Relaxed structures: β-Al0.5Ga1.5O3/β-Al1.5Ga0.5O3 on β-AlGaO3(−201)

Each layer is strained to the substrate's lattice, and an alloy is one ordered cell. In a superlattice, the layers' middles were held while the interfaces relaxed.

A superlattice of the two layers (24 Al, 24 Ga and 72 O atoms), relaxed in r2SCAN:
120
Lattice="14.4621 0 0 0 2.974 0 5.8107 0 27.6825" pbc="T T T"
Al 4.909 0 0.045
Al 9.523 0 0.021
Al 2.288 1.487 -0.002
Ga 12.173 1.487 -0.002
O 3.236 0 0.986
O 12.821 0 1.044
O 5.558 1.487 1.009
O 10.433 1.487 1.009
O 8.095 0 1.208
O 0.902 1.487 1.242
Ga 14.472 0 1.832
Ga 7.212 1.487 1.816
Ga 3.396 0 2.841
Ga 10.628 1.487 2.875
O 9.744 0 3.47
O 2.536 1.487 3.464
O 5.052 0 3.614
O 14.546 0 3.692
O 7.433 1.487 3.674
O 12.254 1.487 3.711
Al 8.345 0 4.679
Al 12.882 0 4.688
Ga 1.065 1.487 4.708
Ga 5.694 1.487 4.66
O 6.68 0 5.67
O 8.972 1.487 5.658
O 13.791 1.487 5.696
O 1.708 0 5.751
O 11.48 0 5.892
O 4.233 1.487 5.92
Ga 3.358 0 6.528
Ga 10.602 1.487 6.495
Ga 6.786 0 7.525
Ga 14.004 1.487 7.557
O 5.911 1.487 8.132
O 13.126 0 8.161
O 8.436 0 8.301
O 3.464 0 8.383
O 10.814 1.487 8.356
O 15.634 1.487 8.395
Ga 9.079 1.487 9.345
Al 11.724 0 9.364
Al 16.26 0 9.374
Ga 4.45 1.487 9.393
O 12.351 1.487 10.341
O 5.092 0 10.438
O 10.06 0 10.361
O 2.711 1.487 10.379
O 14.862 0 10.582
O 7.608 1.487 10.589
Ga 6.748 0 11.212
Ga 13.978 1.487 11.177
Ga 10.134 0 12.22
Ga 2.931 1.487 12.237
O 16.511 0 12.845
O 9.242 1.487 12.81
O 11.785 0 13.009
O 4.586 1.487 13.044
O 14.173 1.487 13.043
O 6.907 0 13.066
Al 5.235 0 14.007
Al 15.083 0 14.032
Al 7.856 1.487 14.055
Ga 12.433 1.487 14.054
O 8.537 0 15
O 6.179 1.487 15.002
O 15.73 1.487 14.998
O 13.433 0 15.073
O 3.82 0 15.208
O 10.91 1.487 15.264
Al 10.112 0 15.786
Ga 17.376 1.487 15.78
Al 13.526 0 16.869
Ga 6.291 1.487 16.863
O 5.386 0 17.448
O 12.701 1.487 17.365
O 10.294 0 17.578
O 7.964 1.487 17.613
O 17.461 1.487 17.649
O 15.098 0 17.669
Al 3.941 0 18.628
Al 8.635 0 18.565
Al 11.263 1.487 18.577
Al 15.781 1.487 18.615
O 11.945 0 19.526
O 9.579 1.487 19.541
O 16.744 0 19.617
O 4.612 1.487 19.578
O 7.192 0 19.75
O 14.337 1.487 19.813
Al 13.524 0 20.321
Ga 6.282 1.487 20.327
Al 16.893 0 21.414
Ga 9.673 1.487 21.408
O 16.08 1.487 21.922
O 8.763 0 21.985
O 13.673 0 22.118
O 18.471 0 22.209
O 6.375 1.487 22.194
O 11.343 1.487 22.157
Al 12.014 0 23.107
Al 14.635 1.487 23.12
Al 7.32 0 23.17
Al 19.154 1.487 23.158
O 15.318 0 24.066
O 7.99 1.487 24.122
O 12.955 1.487 24.086
O 5.66 0 24.157
O 10.568 0 24.287
O 17.715 1.487 24.37
Al 16.89 0 24.866
Ga 9.664 1.487 24.872
Al 5.842 0 25.948
Ga 13.04 1.487 25.955
O 12.135 0 26.527
O 19.507 1.487 26.471
O 7.418 0 26.735
O 16.984 0 26.662
O 9.775 1.487 26.733
O 14.686 1.487 26.737
